Relaxed structures from a DFT study of Si on C's site near the interface of SiO2 on the polar faces of 4H-SiC

They can include metastable forms and reference structures, such as a clean host or a free molecule. Learned potentials proposed many of the starting structures, and made any amorphous part.

A periodic cell (C90H8O63Si121, charge +2), relaxed in r2SCAN:
282
Lattice="11.0972 0 0 -0.4268 11.089 0 -0.8096 0.6209 25.9901" pbc="T T T"
Si 3.319 7.577 0.321
C 4.096 4.542 0.512
C 4.965 1.625 0.618
C 10.856 0.123 0.739
C 7.975 1.061 0.733
C 0.919 5.258 0.717
C 8.272 9.042 0.698
C 2.338 10.64 0.668
C 1.887 2.408 0.753
C 10.002 3.048 0.77
C 7.046 3.901 0.769
C 9.206 6.076 0.804
C 6.233 6.842 0.767
C 0.152 8.304 0.765
C 5.371 9.855 0.814
Si 3.649 2.848 1.241
Si 2.714 5.621 1.179
Si 6.612 2.185 1.348
Si 5.751 5.105 1.326
Si 1.812 8.965 1.28
Si 7.074 10.367 1.296
Si 4.061 11.057 1.345
Si 1.455 0.699 1.352
Si 0.573 3.558 1.383
Si 8.748 4.327 1.387
Si -0.208 6.594 1.432
Si 7.917 7.329 1.383
Si 9.972 9.522 1.368
Si 9.641 1.377 1.489
Si 5.101 8.155 1.49
C 2.77 5.837 3.116
C 1.487 0.672 3.234
C 6.609 2.157 3.232
C 3.638 2.891 3.161
C 5.745 5.109 3.208
C 1.934 8.816 3.178
C 10.017 9.529 3.247
C 7.062 10.323 3.207
C 4.051 11.042 3.224
C 9.618 1.395 3.322
C 0.629 3.614 3.254
C 8.751 4.364 3.257
C -0.206 6.58 3.276
C 7.904 7.33 3.253
C 4.933 8.085 3.305
Si 2.352 4.112 3.829
Si 4.471 6.336 3.838
Si 1.514 7.079 3.826
Si 6.188 0.438 3.867
Si 3.2 1.178 3.857
Si 0.224 1.899 3.918
Si 8.313 2.64 3.892
Si 5.325 3.383 3.855
Si 10.458 4.851 3.893
Si 7.459 5.599 3.867
Si 9.608 7.814 3.9
Si 6.645 8.59 3.895
Si 3.626 9.323 3.868
Si 0.634 10.036 3.869
Si 8.75 10.765 3.91
C 5.327 3.382 5.748
C 2.357 4.126 5.731
C 4.468 6.343 5.732
C 1.513 7.081 5.726
C 6.184 0.42 5.755
C 3.198 1.174 5.755
C 0.218 1.9 5.788
C 8.312 2.636 5.769
C 10.458 4.855 5.767
C 7.458 5.601 5.751
C 9.605 7.813 5.774
C 6.62 8.574 5.768
C 3.62 9.31 5.755
C 0.64 10.033 5.761
C 8.744 10.761 5.784
Si 1.498 0.671 6.406
Si 9.595 1.402 6.394
Si 6.601 2.14 6.387
Si 3.628 2.893 6.393
Si 0.653 3.632 6.386
Si 8.743 4.365 6.381
Si 5.745 5.112 6.372
Si 2.776 5.848 6.384
Si -0.196 6.583 6.374
Si 7.889 7.328 6.383
Si 4.9 8.071 6.38
Si 1.923 8.801 6.39
Si 10.03 9.537 6.406
Si 7.035 10.289 6.415
Si 4.051 11.03 6.398
C 5.739 5.116 8.249
C -0.197 6.586 8.247
C 7.878 7.336 8.249
C 1.491 0.674 8.291
C 9.59 1.398 8.263
C 6.594 2.131 8.265
C 3.625 2.889 8.287
C 0.656 3.632 8.261
C 8.743 4.362 8.253
C 2.77 5.846 8.278
C 4.898 8.068 8.269
C 1.919 8.8 8.277
C 10.026 9.541 8.285
C 7.029 10.288 8.298
C 4.047 11.025 8.289
Si 7.004 3.861 8.85
Si 9.179 6.117 8.839
Si 7.887 0.924 8.931
Si 4.895 1.655 8.949
Si 1.922 2.404 8.933
Si 10.051 3.112 8.863
Si 4.045 4.612 8.927
Si 1.067 5.35 8.921
Si 6.177 6.834 8.901
Si 3.2 7.569 8.925
Si 0.211 8.304 8.91
Si 8.311 9.05 8.917
Si 5.321 9.787 8.933
Si 2.343 10.525 8.922
Si -0.651 11.271 8.919
C 10.059 3.099 10.723
C 6.991 3.852 10.698
C 9.171 6.122 10.684
C 7.886 0.927 10.836
C 1.915 2.413 10.835
C 4.045 4.614 10.831
C 1.06 5.346 10.827
C 6.173 6.833 10.794
C 3.199 7.571 10.828
C 0.2 8.298 10.796
C 8.304 9.049 10.806
C 5.316 9.786 10.832
C 2.333 10.527 10.806
C -0.661 11.279 10.806
C 4.888 1.654 10.873
Si 8.734 4.361 11.12
Si 1.478 0.68 11.424
Si 5.776 5.098 11.408
Si -0.252 6.565 11.414
Si 7.887 7.304 11.405
Si 1.9 8.804 11.432
Si 10.019 9.548 11.413
Si 9.592 1.431 11.473
Si 6.611 2.168 11.47
Si 3.607 2.906 11.514
Si 0.61 3.627 11.474
Si 2.769 5.848 11.472
Si 4.906 8.063 11.48
Si 7.025 10.284 11.456
Si 4.025 11.001 11.49
C 8.747 4.335 12.842
C 1.482 0.679 13.277
C 5.822 5.079 13.287
C -0.281 6.535 13.312
C 7.906 7.27 13.297
C 1.879 8.797 13.301
C 10.021 9.561 13.279
C 7.024 10.28 13.34
C 9.59 1.454 13.444
C 6.624 2.175 13.401
C 0.57 3.627 13.42
C 2.787 5.859 13.376
C 4.922 8.053 13.418
C 4.02 10.978 13.402
C 3.587 2.922 13.469
Si 7.64 5.44 13.822
Si 8.358 2.881 13.907
Si 10.199 4.796 13.874
Si 4.556 6.297 13.948
Si 1.422 7.076 13.915
Si 9.6 7.818 13.867
Si 0.621 10.048 13.904
Si 8.731 10.781 13.947
Si 6.164 0.424 13.978
Si 3.169 1.149 13.974
Si 0.23 1.877 14.012
Si 5.349 3.411 13.983
Si 6.663 8.528 13.979
Si 3.555 9.215 14.045
Si 2.248 4.195 14.063
C 8.722 4.412 15.168
H 1.255 7.152 15.36
O 9.54 7.954 15.495
O 0.677 10.219 15.548
O 6.014 0.411 15.589
O 2.969 1.033 15.604
O 5.501 3.614 15.614
O 4.783 6.152 15.576
O 6.986 8.566 15.608
O 8.733 10.528 15.577
O 0.438 1.666 15.67
O 1.983 4.467 15.677
O 3.308 8.929 15.655
Si 8.483 9.016 16.141
Si 1.543 0.553 16.234
H 8.702 4.456 16.253
Si 5.169 4.898 16.546
Si 6.201 0.729 17.148
H 10.401 1.736 17.112
Si 2.38 5.111 17.122
O 2.413 6.727 17.11
Si 3.051 8.223 17.109
O 7.43 1.771 17.265
O 3.862 4.549 17.433
O 6.256 5.253 17.681
O 8.735 8.964 17.708
O 1.672 0.426 17.834
O 4.878 1.428 17.787
O 4.516 8.151 17.771
O 6.068 10.385 17.863
O 9.988 1.504 17.956
O 2.066 9.09 18.061
Si 8.574 2.143 18.345
O 1.484 4.554 18.353
O 8.701 3.762 18.483
Si 5.558 9.036 18.608
O 8.93 6.463 18.662
Si 8.353 7.958 18.907
Si 1.453 10.312 18.924
O 6.744 8.021 19.013
Si 4.541 2.19 19.181
O 2.977 2.571 19.312
Si 5.865 5.013 19.276
Si 8.682 5.062 19.449
O 5.473 3.456 19.459
O 0.008 10.028 19.579
O 8.082 1.454 19.73
Si 1.854 3.663 19.669
H 4.814 5.906 19.756
O 4.828 9.516 19.959
O 7.224 5.213 20.138
O 0.497 2.951 20.204
O 8.987 8.568 20.249
O 2.462 10.608 20.194
O 4.925 1.126 20.34
O 9.792 4.857 20.603
Si 10.018 9.707 20.722
Si 4.029 10.711 20.654
O 2.386 4.601 20.92
Si 8.602 1.165 21.22
O 9.188 10.988 21.249
Si -0.573 3.573 21.264
O 9.444 2.468 21.699
O 0.988 6.648 21.744
O -0.285 9.033 21.968
O 7.294 0.919 22.166
Si 1.566 5.188 22.188
O 4.515 10.565 22.221
O 0.316 4.182 22.504
Si 0.097 7.644 22.65
Si 5.581 11.528 23.026
O 9.903 6.837 23.198
Si 2.554 8.891 23.532
O 2.406 5.432 23.564
O 5.109 1.56 23.727
O 1.14 8.124 23.851
O 8.78 4.494 24.11
O 2.431 10.398 24.061
O 4.278 3.788 24.232
O 4.854 6.21 24.234
O 9.726 2.056 24.299
O 6.487 8.361 24.282
O 8.68 10.396 24.319
O 6.138 10.757 24.328
O -0.019 11.29 24.284
O 2.555 1.804 24.377
Si 9.531 5.913 24.464
Si 3.616 5.181 24.607
Si 4.085 2.279 24.716
O 3.535 8.262 24.828
Si 7.269 9.742 24.841
Si 1.483 11.476 24.812
Si 9.609 11.653 24.857
Si 8.764 3.142 25.034
Si 5.249 7.579 24.953
O 7.405 2.167 25.321
O -0.137 5.752 25.272
O 8.476 6.806 25.338
H 0.999 3.054 25.649
H 6.25 4.509 25.663
H -0.694 8.884 25.66
H 4.522 10.433 25.714

A periodic cell (C90H8O63Si121, charge +3, net moment 1 μB), relaxed in r2SCAN:
282
Lattice="11.0972 0 0 -0.4268 11.089 0 -0.8096 0.6209 25.9901" pbc="T T T"
Si 3.174 7.545 0.345
C 4.072 4.553 0.507
C 4.955 1.639 0.643
C 6.161 6.883 0.635
C 10.871 0.117 0.749
C 7.982 1.066 0.71
C 7.039 3.907 0.749
C 0.91 5.227 0.737
C 8.301 9.048 0.679
C 2.355 10.611 0.712
C 1.889 2.392 0.766
C 10.004 3.04 0.773
C 9.202 6.067 0.761
C 0.207 8.283 0.792
C 5.372 9.876 0.785
Si 6.609 2.193 1.339
Si 3.641 2.858 1.251
Si 5.734 5.136 1.27
Si 2.695 5.615 1.266
Si 7.882 7.355 1.333
Si 7.088 10.375 1.272
Si 1.458 0.69 1.377
Si 0.566 3.535 1.404
Si 8.741 4.318 1.37
Si 5.061 8.193 1.427
Si 1.813 8.998 1.435
Si 9.984 9.531 1.385
Si 4.068 11.074 1.363
Si 9.639 1.373 1.491
Si -0.214 6.591 1.456
C 6.609 2.162 3.225
C 3.628 2.895 3.172
C 8.745 4.367 3.244
C 5.737 5.123 3.174
C 2.754 5.82 3.171
C 7.888 7.327 3.214
C 7.057 10.325 3.19
C 4.052 11.044 3.238
C 1.483 0.671 3.257
C 9.614 1.394 3.325
C 0.622 3.609 3.272
C -0.213 6.578 3.29
C 4.911 8.088 3.26
C 1.913 8.828 3.266
C 10.016 9.528 3.258
Si 5.321 3.394 3.841
Si 7.446 5.6 3.846
Si 4.465 6.339 3.834
Si 6.188 0.444 3.866
Si 3.198 1.183 3.871
Si 0.216 1.899 3.933
Si 8.308 2.643 3.888
Si 2.343 4.105 3.861
Si 10.448 4.846 3.899
Si 1.503 7.073 3.867
Si 9.591 7.814 3.897
Si 6.63 8.592 3.868
Si 3.629 9.332 3.892
Si 0.616 10.053 3.918
Si 8.739 10.767 3.911
C 5.321 3.388 5.74
C 7.449 5.604 5.738
C 4.462 6.349 5.729
C 6.608 8.576 5.749
C 6.18 0.424 5.755
C 3.192 1.175 5.766
C 0.208 1.901 5.801
C 8.306 2.64 5.767
C 2.347 4.122 5.755
C 10.449 4.856 5.772
C 1.502 7.08 5.752
C 9.592 7.815 5.771
C 3.618 9.312 5.77
C 0.626 10.04 5.793
C 8.735 10.764 5.785
Si 1.49 0.678 6.422
Si 9.585 1.406 6.398
Si 6.594 2.146 6.383
Si 3.623 2.895 6.401
Si 0.642 3.633 6.398
Si 8.732 4.368 6.377
Si 5.738 5.116 6.366
Si 2.771 5.847 6.393
Si -0.21 6.584 6.382
Si 7.875 7.33 6.374
Si 4.895 8.071 6.382
Si 1.916 8.804 6.405
Si 10.015 9.538 6.416
Si 7.025 10.289 6.41
Si 4.048 11.034 6.405
C 5.731 5.119 8.246
C 7.867 7.338 8.243
C 1.483 0.679 8.303
C 9.58 1.4 8.268
C 6.585 2.134 8.264
C 3.619 2.892 8.294
C 0.645 3.635 8.273
C 8.732 4.365 8.253
C 2.764 5.849 8.285
C -0.208 6.589 8.253
C 4.892 8.07 8.271
C 1.912 8.804 8.287
C 10.014 9.543 8.291
C 7.019 10.289 8.294
C 4.04 11.028 8.294
Si 6.994 3.864 8.847
Si 9.167 6.121 8.838
Si 7.877 0.925 8.931
Si 1.916 2.408 8.941
Si 10.039 3.116 8.867
Si 4.039 4.614 8.93
Si 1.059 5.354 8.926
Si 6.169 6.836 8.899
Si 3.195 7.571 8.929
Si 0.203 8.307 8.915
Si 8.301 9.051 8.916
Si 5.314 9.789 8.934
Si 2.337 10.529 8.929
Si -0.659 11.274 8.924
Si 4.889 1.657 8.954
C 10.051 3.1 10.734
C 6.981 3.854 10.697
C 9.161 6.127 10.684
C 7.877 0.93 10.836
C 1.907 2.418 10.841
C 4.037 4.617 10.833
C 1.052 5.35 10.831
C 6.165 6.836 10.791
C 3.192 7.574 10.83
C 0.191 8.301 10.799
C 8.295 9.051 10.804
C 5.308 9.789 10.832
C 2.325 10.531 10.81
C -0.67 11.283 10.81
C 4.879 1.657 10.877
Si 8.715 4.375 11.119
Si 1.468 0.686 11.429
Si 5.764 5.104 11.409
Si -0.262 6.57 11.419
Si 7.875 7.31 11.406
Si 1.891 8.808 11.437
Si 10.008 9.552 11.417
Si 9.58 1.433 11.483
Si 6.602 2.172 11.475
Si 3.599 2.913 11.523
Si 0.601 3.634 11.484
Si 2.76 5.854 11.478
Si 4.896 8.069 11.483
Si 7.016 10.287 11.457
Si 4.017 11.006 11.496
C 8.754 4.322 12.843
C 1.476 0.681 13.277
C 5.822 5.078 13.283
C -0.286 6.534 13.314
C 7.903 7.266 13.293
C 1.873 8.798 13.302
C 10.015 9.559 13.279
C 7.021 10.277 13.335
C 9.583 1.45 13.447
C 6.619 2.175 13.402
C 0.566 3.628 13.421
C 2.783 5.861 13.377
C 4.917 8.055 13.414
C 4.015 10.979 13.405
C 3.584 2.925 13.474
Si 7.63 5.444 13.828
Si 8.348 2.879 13.918
Si 10.195 4.799 13.884
Si 1.415 7.08 13.924
Si 9.592 7.82 13.874
Si 0.612 10.052 13.911
Si 6.162 0.424 13.983
Si 3.161 1.153 13.982
Si 0.223 1.88 14.022
Si 5.343 3.416 13.994
Si 4.549 6.303 13.952
Si 6.653 8.53 13.982
Si 8.723 10.779 13.958
Si 2.24 4.201 14.075
Si 3.545 9.219 14.055
C 8.708 4.419 15.166
H 1.242 7.157 15.367
O 9.528 7.95 15.498
O 0.664 10.225 15.548
O 6.041 0.397 15.587
O 2.958 1.033 15.604
O 5.507 3.631 15.615
O 4.788 6.163 15.571
O 6.977 8.56 15.604
O 8.723 10.52 15.581
O 0.43 1.673 15.67
O 1.962 4.479 15.677
O 3.296 8.932 15.655
Si 1.532 0.557 16.242
Si 8.47 9.009 16.152
H 8.681 4.467 16.252
Si 5.166 4.914 16.554
H 10.406 1.754 17.148
Si 2.365 5.124 17.126
O 2.397 6.739 17.098
Si 3.036 8.234 17.121
Si 6.212 0.724 17.151
O 7.445 1.758 17.276
O 3.849 4.563 17.417
O 4.878 1.448 17.724
O 6.251 5.277 17.682
O 8.715 8.95 17.713
O 1.654 0.436 17.833
O 4.502 8.157 17.77
O 6.057 10.382 17.872
O 9.992 1.502 17.984
O 2.047 9.105 18.056
O 1.47 4.562 18.348
Si 8.575 2.144 18.368
O 8.697 3.765 18.484
Si 5.536 9.039 18.626
O 8.915 6.461 18.687
Si 8.327 7.953 18.922
Si 1.433 10.324 18.929
O 6.718 8.014 19.019
Si 4.526 2.197 19.121
O 2.952 2.542 19.222
Si 5.853 5.025 19.279
O 5.439 3.472 19.419
Si 8.673 5.054 19.468
Si 1.853 3.634 19.638
O -0.023 10.037 19.552
O 8.084 1.468 19.758
H 4.809 5.926 19.758
O 4.795 9.521 19.965
O 7.209 5.197 20.148
O 0.488 2.948 20.183
O 2.441 10.634 20.185
O 4.926 1.136 20.265
O 8.948 8.589 20.253
O 9.776 4.842 20.626
Si 4.01 10.744 20.641
Si 10.004 9.711 20.712
O 2.451 4.516 20.894
Si 8.608 1.17 21.247
Si -0.558 3.566 21.269
O 9.189 10.989 21.27
O 1.008 6.564 21.567
O 9.466 2.463 21.729
O -0.276 9.006 21.917
Si 1.622 5.16 22.126
O 7.307 0.94 22.208
O 4.491 10.657 22.192
O 0.367 4.167 22.49
Si 0.228 7.619 22.505
Si 5.592 11.493 23.039
O 10.076 6.821 23.196
O 2.469 5.453 23.495
O 1.395 8.059 23.54
O 5.182 1.494 23.873
O 4.206 8.434 23.923
O 8.869 4.494 24.11
O 2.494 10.355 24.107
O 4.234 3.738 24.225
Si 2.653 8.762 24.198
O 9.801 2.058 24.317
O 4.975 6.08 24.301
O 6.819 8.203 24.29
O 8.744 10.397 24.317
O 6.167 10.602 24.263
O 0.023 11.24 24.317
O 2.568 1.752 24.407
Si 9.667 5.894 24.431
Si 3.641 5.168 24.575
Si 4.087 2.244 24.742
Si 5.368 7.589 24.709
Si 7.361 9.682 24.796
Si 1.526 11.413 24.832
Si 9.657 11.647 24.86
Si 8.813 3.135 25.023
O 7.461 2.144 25.307
O -0.031 5.732 25.3
O 8.66 6.801 25.354
H 6.256 4.502 25.644
H 0.998 3.033 25.661
H -0.615 8.896 25.686
H 4.539 10.458 25.683

A periodic cell (C90H8O63Si121, charge +3, net moment 1 μB), relaxed in r2SCAN:
282
Lattice="11.0972 0 0 -0.4268 11.089 0 -0.8096 0.6209 25.9901" pbc="T T T"
Si 3.32 7.561 0.261
C 4.09 4.542 0.507
C 4.962 1.63 0.617
C 10.856 0.122 0.737
C 7.972 1.063 0.727
C 0.908 5.253 0.709
C 8.275 9.041 0.694
C 2.343 10.64 0.666
C 1.884 2.406 0.75
C 9.996 3.048 0.766
C 7.04 3.904 0.764
C 9.191 6.077 0.792
C 6.2 6.848 0.757
C 0.169 8.298 0.76
C 5.367 9.859 0.808
Si 3.645 2.848 1.24
Si 2.708 5.623 1.175
Si 6.608 2.187 1.346
Si 5.74 5.103 1.324
Si 1.817 8.981 1.289
Si 7.076 10.371 1.293
Si 4.061 11.067 1.345
Si 1.453 0.7 1.354
Si 0.567 3.554 1.382
Si 8.741 4.325 1.384
Si -0.215 6.596 1.433
Si 7.903 7.34 1.382
Si 9.976 9.526 1.369
Si 9.637 1.377 1.487
Si 5.086 8.176 1.494
C 2.765 5.838 3.111
C 1.484 0.674 3.234
C 6.607 2.16 3.23
C 3.634 2.893 3.159
C 5.74 5.111 3.205
C 7.897 7.33 3.248
C 1.936 8.816 3.172
C 10.016 9.529 3.245
C 7.059 10.324 3.204
C 4.05 11.045 3.224
C 9.616 1.396 3.32
C 0.625 3.614 3.253
C 8.747 4.366 3.253
C -0.211 6.581 3.274
C 4.923 8.088 3.301
Si 2.348 4.113 3.827
Si 4.466 6.336 3.837
Si 1.51 7.079 3.824
Si 6.187 0.442 3.866
Si 3.197 1.181 3.858
Si 0.221 1.901 3.919
Si 8.311 2.641 3.89
Si 5.321 3.384 3.854
Si 10.454 4.85 3.891
Si 7.454 5.598 3.865
Si 9.603 7.815 3.899
Si 6.642 8.594 3.893
Si 3.624 9.331 3.872
Si 0.63 10.041 3.87
Si 8.748 10.768 3.909
C 5.324 3.383 5.746
C 2.354 4.128 5.73
C 7.454 5.602 5.749
C 4.465 6.345 5.73
C 1.51 7.082 5.723
C 6.182 0.422 5.754
C 3.196 1.176 5.755
C 0.215 1.901 5.789
C 8.31 2.637 5.768
C 10.455 4.856 5.765
C 9.601 7.814 5.771
C 6.615 8.576 5.765
C 3.617 9.312 5.756
C 0.638 10.033 5.76
C 8.742 10.763 5.782
Si 1.496 0.673 6.405
Si 9.593 1.404 6.394
Si 6.599 2.142 6.385
Si 3.625 2.895 6.392
Si 0.649 3.633 6.385
Si 8.74 4.366 6.378
Si 5.742 5.113 6.369
Si 2.773 5.849 6.382
Si -0.199 6.584 6.371
Si 7.885 7.329 6.38
Si 4.897 8.072 6.379
Si 1.921 8.802 6.39
Si 10.027 9.538 6.405
Si 7.033 10.29 6.414
Si 4.049 11.033 6.397
C 5.736 5.117 8.248
C -0.199 6.587 8.246
C 7.875 7.337 8.248
C 1.489 0.674 8.291
C 9.588 1.399 8.265
C 6.592 2.132 8.265
C 3.622 2.891 8.287
C 0.654 3.633 8.263
C 8.741 4.363 8.253
C 2.768 5.848 8.277
C 4.896 8.069 8.268
C 1.917 8.801 8.276
C 10.024 9.542 8.284
C 7.027 10.289 8.297
C 4.045 11.026 8.289
Si 7.002 3.862 8.847
Si 9.177 6.118 8.836
Si 7.886 0.924 8.931
Si 4.894 1.655 8.949
Si 1.921 2.404 8.933
Si 10.049 3.113 8.863
Si 4.043 4.612 8.926
Si 1.065 5.351 8.92
Si 6.175 6.835 8.899
Si 3.199 7.569 8.924
Si 0.211 8.305 8.909
Si 8.31 9.051 8.915
Si 5.32 9.788 8.932
Si 2.342 10.526 8.921
Si -0.651 11.271 8.918
C 10.06 3.098 10.729
C 6.988 3.852 10.697
C 9.17 6.125 10.683
C 7.885 0.928 10.837
C 1.913 2.414 10.836
C 4.043 4.615 10.83
C 1.059 5.347 10.827
C 6.172 6.834 10.792
C 3.198 7.572 10.827
C 0.199 8.299 10.796
C 8.303 9.05 10.805
C 5.315 9.787 10.832
C 2.331 10.528 10.806
C -0.662 11.281 10.807
C 4.886 1.655 10.874
Si 8.726 4.37 11.119
Si 1.475 0.683 11.427
Si 5.771 5.102 11.409
Si -0.254 6.568 11.417
Si 7.883 7.308 11.406
Si 1.897 8.806 11.435
Si 10.016 9.55 11.416
Si 9.589 1.432 11.48
Si 6.609 2.17 11.473
Si 3.605 2.909 11.519
Si 0.609 3.631 11.48
Si 2.767 5.851 11.476
Si 4.903 8.066 11.482
Si 7.022 10.286 11.459
Si 4.023 11.003 11.493
C 8.757 4.325 12.842
C 1.483 0.679 13.278
C 5.827 5.076 13.285
C -0.279 6.533 13.313
C 7.91 7.266 13.296
C 1.881 8.796 13.303
C 10.023 9.559 13.28
C 7.025 10.278 13.341
C 9.591 1.451 13.447
C 6.625 2.173 13.402
C 0.573 3.626 13.422
C 2.79 5.858 13.377
C 4.925 8.051 13.418
C 4.02 10.976 13.403
C 3.589 2.922 13.471
Si 7.639 5.441 13.826
Si 8.356 2.879 13.915
Si 10.201 4.797 13.881
Si 1.423 7.077 13.923
Si 9.6 7.818 13.873
Si 0.621 10.05 13.911
Si 6.163 0.424 13.986
Si 3.169 1.15 13.981
Si 0.231 1.877 14.022
Si 5.35 3.412 13.991
Si 4.556 6.298 13.953
Si 6.663 8.528 13.985
Si 8.731 10.78 13.956
Si 2.249 4.197 14.072
Si 3.554 9.215 14.053
C 8.717 4.416 15.168
H 1.255 7.152 15.367
O 9.54 7.952 15.498
O 6.009 0.412 15.592
O 2.97 1.033 15.608
O 5.507 3.617 15.616
O 4.79 6.152 15.576
O 6.99 8.562 15.61
O 0.678 10.221 15.552
O 8.733 10.524 15.582
O 0.441 1.667 15.675
O 1.98 4.471 15.681
O 3.311 8.926 15.657
Si 1.546 0.553 16.244
Si 8.485 9.013 16.151
H 8.693 4.463 16.253
Si 5.172 4.9 16.553
H 10.407 1.734 17.13
Si 2.381 5.112 17.129
O 2.417 6.728 17.11
Si 3.058 8.222 17.119
Si 6.21 0.722 17.154
O 7.436 1.768 17.261
O 3.863 4.547 17.43
O 6.26 5.259 17.683
O 8.743 8.959 17.715
O 1.676 0.427 17.841
O 4.885 1.409 17.802
O 4.525 8.15 17.772
O 6.09 10.374 17.853
O 9.989 1.493 17.968
O 2.074 9.093 18.064
Si 8.575 2.139 18.348
O 1.485 4.553 18.356
O 8.704 3.758 18.479
Si 5.571 9.034 18.609
O 8.936 6.456 18.659
Si 8.363 7.95 18.915
Si 1.459 10.311 18.932
O 6.754 8.018 19.022
Si 4.547 2.188 19.188
O 2.983 2.572 19.308
Si 5.872 5.013 19.281
O 5.483 3.454 19.449
Si 8.688 5.056 19.449
O 0.015 10.026 19.586
O 8.076 1.451 19.732
Si 1.858 3.659 19.671
H 4.819 5.902 19.762
O 4.839 9.529 19.952
O 7.231 5.21 20.14
O 0.504 2.944 20.208
O 2.469 10.605 20.201
O 9.007 8.551 20.258
O 4.924 1.135 20.36
O 9.797 4.849 20.603
Si 10.025 9.703 20.727
Si 4.036 10.715 20.655
O 2.388 4.598 20.922
Si 8.602 1.159 21.219
O 9.183 10.978 21.25
Si -0.569 3.564 21.264
O 9.449 2.459 21.7
O 0.992 6.649 21.75
O -0.271 9.041 21.98
O 7.297 0.914 22.172
Si 1.564 5.184 22.186
O 4.519 10.551 22.223
O 0.315 4.18 22.506
Si 0.105 7.647 22.654
Si 5.581 11.521 23.023
O 9.908 6.844 23.201
Si 2.556 8.905 23.496
O 2.404 5.428 23.565
O 5.108 1.547 23.733
O 1.164 8.124 23.855
O 2.43 10.401 24.043
O 8.774 4.495 24.107
O 4.286 3.785 24.231
O 4.856 6.204 24.23
O 9.726 2.056 24.299
O 6.503 8.349 24.283
O 8.685 10.393 24.319
O 6.137 10.746 24.328
O -0.017 11.287 24.286
O 2.554 1.804 24.38
Si 9.532 5.908 24.454
Si 3.617 5.175 24.599
Si 4.086 2.276 24.712
O 3.552 8.277 24.783
Si 7.275 9.738 24.833
Si 1.487 11.472 24.803
Si 5.249 7.58 24.933
Si 9.61 11.653 24.852
Si 8.76 3.14 25.027
O 7.402 2.166 25.319
O -0.139 5.748 25.27
O 8.489 6.81 25.339
H 0.996 3.051 25.646
H 6.244 4.51 25.658
H -0.679 8.883 25.655
H 4.526 10.435 25.708
